Relaxed structures: MnRh2Sb

In MnRh2Sb, one Mn atom in 8 was replaced by Fe or Re. All runs used one cell of 32 atoms, in which the atoms and the lattice relaxed.

Fe substituting for Mn in MnRh2Sb (I4/mmm), 1 in 8, spin-polarized, relaxed in r2SCAN:
{"group": "I4/mmm", "cell": {"a": 8.282, "c": 14.236}, "sites": [["Fe", "2a", 0, 0, 0], ["Mn", "2b", 0, 0, 0.5], ["Mn", "4c", 0, 0.5, 0], ["Mn", "8f", 0.25, 0.25, 0.25], ["Rh", "16n", 0, 0.2469, 0.1232], ["Rh", "16n", 0, 0.2506, 0.3748], ["Sb", "4d", 0, 0.5, 0.25], ["Sb", "4e", 0, 0, 0.2507], ["Sb", "8h", 0.2492, 0.2492, 0.5]]}

Fe substituting for Mn in MnRh2Sb (I4/mmm), 1 in 8, spin-polarized, relaxed in PBEsol:
{"group": "I4/mmm", "cell": {"a": 8.133, "c": 14.335}, "sites": [["Fe", "2a", 0, 0, 0], ["Mn", "2b", 0, 0, 0.5], ["Mn", "4c", 0, 0.5, 0], ["Mn", "8f", 0.25, 0.25, 0.25], ["Rh", "16n", 0, 0.2482, 0.1269], ["Rh", "16n", 0, 0.2502, 0.3765], ["Sb", "4d", 0, 0.5, 0.25], ["Sb", "4e", 0, 0, 0.2525], ["Sb", "8h", 0.2461, 0.2461, 0]]}

Re substituting for Mn in MnRh2Sb (I4/mmm), 1 in 8, spin-polarized, relaxed in r2SCAN:
{"group": "I4/mmm", "cell": {"a": 8.243, "c": 14.451}, "sites": [["Mn", "2b", 0, 0, 0.5], ["Mn", "4c", 0, 0.5, 0], ["Mn", "8f", 0.25, 0.25, 0.25], ["Re", "2a", 0, 0, 0], ["Rh", "16n", 0, 0.2452, 0.1303], ["Rh", "16n", 0, 0.251, 0.3786], ["Sb", "4d", 0, 0.5, 0.25], ["Sb", "4e", 0, 0, 0.2573], ["Sb", "8h", 0.2441, 0.2441, 0]]}

Re substituting for Mn in MnRh2Sb (I4/mmm), 1 in 8, spin-polarized, relaxed in PBEsol (doubtful):
{"group": "I4/mmm", "cell": {"a": 8.108, "c": 14.528}, "sites": [["Mn", "2b", 0, 0, 0.5], ["Mn", "4c", 0, 0.5, 0], ["Mn", "8f", 0.25, 0.25, 0.25], ["Re", "2a", 0, 0, 0], ["Rh", "16n", 0, 0.2445, 0.13], ["Rh", "16n", 0, 0.2519, 0.378], ["Sb", "4d", 0, 0.5, 0.25], ["Sb", "4e", 0, 0, 0.2573], ["Sb", "8h", 0.2453, 0.2453, 0]]}
